Relaxed surfaces of MgTi2O5 (Cmcm)

Miller indices refer to the conventional cell with roughly a = 3.6 Å, b = 10.2 Å, c = 9.7 Å. A slab's termination, or an adsorbate's site, needn't be the most stable one. Unless it was free, the lattice is the bulk crystal's, which may come from another functional.

A (100) slab (12 Mg, 60 O and 24 Ti atoms), relaxed in r2SCAN with the first 32 atoms held:
96
Lattice="9.7349 0 0 0 10.0367 0 0 0 23.6964" pbc="T T F"
Mg 7.301 0.922 10.949
O 0.251 1.7 10.949
O 4.616 1.7 10.949
O 7.301 2.919 10.949
Ti 5.524 3.666 10.949
Ti 9.079 3.666 10.949
O 1.216 4.615 10.949
O 3.652 4.615 10.949
O 6.083 5.422 10.949
O 8.519 5.422 10.949
Ti 0.656 6.371 10.949
Ti 4.211 6.371 10.949
O 2.434 7.118 10.949
O 5.119 8.337 10.949
O 9.484 8.337 10.949
Mg 2.434 9.114 10.949
O 6.083 0.404 12.748
O 8.519 0.404 12.748
Ti 0.656 1.352 12.748
Ti 4.211 1.352 12.748
O 2.434 2.1 12.748
O 5.119 3.319 12.748
O 9.484 3.319 12.748
Mg 2.434 4.096 12.748
Mg 7.301 5.941 12.748
O 0.251 6.718 12.748
O 4.616 6.718 12.748
O 7.301 7.937 12.748
Ti 5.524 8.684 12.748
Ti 9.079 8.684 12.748
O 1.216 9.633 12.748
O 3.652 9.633 12.748
O 7.493 2.637 6.736
O 0.12 5.048 6.661
O 4.988 4.989 6.661
O 2.626 7.4 6.736
O 0.347 2.001 7.262
O 5.214 8.035 7.262
O 5.206 1.756 7.391
Ti 9.004 3.561 7.375
Ti 4.137 6.476 7.375
O 0.338 8.281 7.391
Ti 5.946 3.655 7.471
Ti 1.078 6.381 7.471
Mg 7.094 0.95 7.679
Mg 2.226 9.086 7.679
O 7.396 4.597 8.158
O 2.528 5.44 8.158
O 8.637 0.411 8.876
O 3.77 9.626 8.876
Ti 4.367 1.376 9.017
Ti 0.67 1.476 9.012
O 2.533 2.059 9.035
O 7.401 7.978 9.035
Ti 5.537 8.561 9.012
Ti 9.235 8.66 9.017
O 5.036 3.445 9.113
O 9.61 3.379 9.145
O 0.169 6.592 9.113
O 4.743 6.657 9.145
O 6.144 0.331 9.331
O 1.277 9.706 9.331
Mg 2.496 3.999 9.464
Mg 7.363 6.037 9.464
Mg 7.363 1.019 14.233
Mg 2.496 9.018 14.233
O 1.277 4.687 14.366
O 6.144 5.349 14.366
O 0.169 1.573 14.584
O 4.743 1.639 14.551
O 9.61 8.398 14.551
O 5.036 8.463 14.584
O 7.401 2.959 14.661
Ti 5.537 3.543 14.684
Ti 9.235 3.642 14.68
Ti 4.367 6.395 14.68
Ti 0.67 6.494 14.684
O 2.533 7.077 14.661
O 3.77 4.608 14.82
O 8.637 5.429 14.82
O 2.528 0.421 15.538
O 7.396 9.615 15.538
Mg 2.226 4.068 16.017
Mg 7.094 5.969 16.017
Ti 1.078 1.363 16.225
Ti 5.946 8.674 16.225
Ti 4.137 1.457 16.322
O 0.338 3.263 16.306
O 5.206 6.774 16.306
Ti 9.004 8.58 16.322
O 5.214 3.017 16.434
O 0.347 7.02 16.434
O 0.12 0.03 17.036
O 2.626 2.382 16.961
O 7.493 7.655 16.961
O 4.988 10.007 17.036

A (001) slab (4 Mg, 20 O and 8 Ti atoms), relaxed in r2SCAN with the first 16 atoms held:
32
Lattice="3.5985 0 0 1.7993 5.0184 0 0 0 32.9517" pbc="T T F"
O 1.799 2.1 12.217
Mg 1.799 4.096 12.217
O 3.599 4.615 13.435
Ti 1.799 1.352 13.995
O 3.599 1.7 14.4
O 1.799 3.319 14.902
Ti 3.599 3.666 15.308
O 1.799 0.404 15.867
Mg 3.599 0.922 17.085
O 3.599 2.919 17.085
O 1.799 0.404 18.303
Ti 3.599 3.666 18.862
O 1.799 3.319 19.267
O 3.599 1.7 19.77
Ti 1.799 1.352 20.175
O 3.599 4.615 20.734
O 3.599 2.716 7.444
Mg 3.599 0.879 7.922
O 1.799 0.284 8.372
Ti 3.599 3.506 8.979
O 1.799 3.268 9.583
O 3.599 1.523 9.937
Ti 1.799 1.326 10.486
O 3.599 4.639 11.021
Mg 1.799 4.043 21.719
O 1.799 2.072 21.914
O 3.599 4.538 23.155
Ti 1.799 1.348 23.881
O 3.599 1.798 23.898
Ti 3.599 3.72 24.801
O 1.799 3.132 25.02
O 1.799 0.333 25.484

A (010) slab (12 Mg, 60 O and 24 Ti atoms), relaxed in r2SCAN:
96
Lattice="7.1971 0 0 3.5985 9.7349 0 0 0 28.9358" pbc="T T F"
O 3.965 2.509 7.514
O 6.831 2.509 7.514
O 1.799 4.45 7.528
O 8.996 9.676 7.714
O 5.398 4.975 7.759
O 1.799 0.95 8.09
Ti 3.578 4.215 8.081
Ti 7.218 4.215 8.081
Ti 3.688 0.814 8.16
Ti 7.107 0.814 8.16
Mg 5.398 6.962 8.617
Mg 8.996 7.82 8.756
O 3.92 8.558 8.925
O 6.876 8.558 8.925
O 3.442 6.13 9.052
O 7.354 6.13 9.052
O 3.458 3.676 9.84
O 7.338 3.676 9.84
O 3.907 1.184 9.915
O 6.888 1.184 9.915
Mg 1.799 2.132 10.213
Mg 5.398 2.631 10.385
O 8.996 8.753 10.629
Ti 3.656 8.997 10.688
Ti 7.139 8.997 10.688
Ti 3.583 5.512 10.766
Ti 7.213 5.512 10.766
O 1.799 0.034 11.014
O 5.398 4.953 11.022
O 8.996 5.324 11.278
O 3.879 7.282 11.511
O 6.917 7.282 11.511
O 1.799 2.436 12.271
O 5.398 2.435 12.404
O 3.671 0.199 12.617
O 7.125 0.199 12.617
O 3.61 4.602 12.75
O 7.186 4.602 12.75
Ti 1.799 0.632 12.992
Ti 1.799 4.17 13.003
Ti 5.398 4.226 13.112
Ti 5.398 0.678 13.178
Mg 3.666 7.353 13.482
Mg 7.13 7.353 13.482
O 8.996 6.114 14.003
O 8.996 8.528 14.046
O 5.398 8.555 13.962
O 5.398 6.086 14.077
O 1.799 1.222 14.75
O 1.799 3.664 14.809
O 5.398 1.235 14.874
O 5.398 3.682 14.887
Mg 3.621 2.537 15.38
Mg 7.175 2.537 15.38
Ti 8.996 5.526 15.681
Ti 8.996 9.014 15.827
Ti 5.398 9.141 15.751
Ti 5.398 5.535 15.857
O 3.59 9.456 16.11
O 7.206 9.456 16.11
O 3.535 5.07 16.226
O 7.261 5.07 16.226
O 5.398 7.333 16.493
O 8.996 7.266 16.543
O 3.853 2.433 17.347
O 6.942 2.433 17.347
O 1.799 0.489 17.543
O 5.398 0.116 17.839
O 5.398 4.919 17.826
Ti 3.579 0.663 18.075
Ti 7.217 0.663 18.075
O 1.799 3.969 18.225
Ti 3.666 4.158 18.184
Ti 7.13 4.158 18.184
Mg 5.398 7.132 18.519
Mg 8.996 7.419 18.558
O 3.375 6.051 19.003
O 7.42 6.051 19.003
O 3.758 8.543 18.997
O 7.037 8.543 18.997
O 3.439 1.253 19.798
O 7.357 1.253 19.798
O 3.911 3.665 19.929
O 6.885 3.665 19.929
Mg 1.799 2.964 20.093
Mg 5.398 2.083 20.241
Ti 3.546 5.644 20.776
Ti 7.249 5.644 20.776
Ti 3.628 9.081 20.758
Ti 7.168 9.081 20.758
O 5.398 0.087 21.078
O 5.398 5.601 21.108
O 1.799 4.809 21.172
O 3.264 7.37 21.333
O 7.532 7.37 21.333
O 5.398 9.324 21.321

A (113) slab (10 Mg, 50 O and 20 Ti atoms), relaxed in r2SCAN with the first 32 atoms held:
80
Lattice="5.3312 0 0 -1.6876 14.0726 0 0 0 26.6077" pbc="T T F"
Ti 2.236 3.849 11.119
O -0.227 7.939 11.349
Ti 3.451 8.754 11.342
O 1.6 9.861 11.539
Mg -0.346 5.747 11.762
O 1.302 2.43 11.917
O 3.889 3.808 11.933
O 2.584 12.496 12.037
O 1.533 5.26 12.228
O 4.502 1.254 12.348
O 0.227 13.949 12.332
Mg -0.868 12.01 12.503
O 2.517 7.896 12.726
Ti 0.666 9.003 12.922
O -0.987 9.818 12.916
Ti 1.88 13.908 13.146
Ti 1.022 1.403 13.462
O 3.889 5.493 13.692
Ti 2.236 6.308 13.686
O 0.385 7.415 13.882
Mg 3.77 3.301 14.105
O 2.675 1.361 14.276
O -1.6 14.056 14.26
O 1.369 10.05 14.38
O 0.319 2.814 14.571
O -0.987 11.503 14.675
O 1.6 12.88 14.691
Mg 3.248 9.564 14.846
O 1.302 5.449 15.069
Ti -0.549 6.557 15.265
O 3.13 7.371 15.259
Ti 0.666 11.462 15.489
O 4.133 1.081 7.394
O 1.631 3.462 7.543
O 2.042 6.272 7.58
O 4.424 4.637 7.708
Mg 3.441 2.867 7.806
O -1.025 12.633 8.009
Ti 0.917 4.843 8.273
Ti 3.149 14.027 8.477
Ti 3.533 6.078 8.591
O 0.751 10.112 8.912
Ti -0.563 11.259 9.117
O -0.097 6.54 9.212
O 1.842 13.143 9.495
Mg 0.934 8.163 9.576
O 2.641 4.962 9.701
O 0.405 0.941 9.78
O 3.231 2.226 9.931
O 2.842 7.772 9.948
O 3.377 10.458 9.993
O 0.423 3.848 10.056
Mg 2.221 0.46 10.352
Ti 1.884 11.509 10.613
O 0.032 11.941 10.75
Ti 4.881 2.392 10.777
Ti 3.353 12.919 15.831
O 2.87 3.37 15.858
Ti 1.019 3.801 15.995
Mg 2.368 0.777 16.256
O -0.475 4.853 16.614
O 2.479 11.462 16.552
O 0.061 7.538 16.659
O -0.329 13.084 16.677
O 4.184 0.296 16.828
O 0.262 10.349 16.907
Mg 1.968 7.147 17.031
O 1.061 2.168 17.112
O 3 8.77 17.396
Ti 3.466 4.051 17.491
O 2.151 5.199 17.696
Ti -0.631 9.233 18.016
Ti 5.085 1.284 18.131
Ti 1.985 10.467 18.335
O 3.927 2.678 18.598
Mg -0.539 12.444 18.801
O 3.809 10.673 18.899
O 0.86 9.038 19.027
O 1.271 11.849 19.065
O 0.457 0.157 19.214
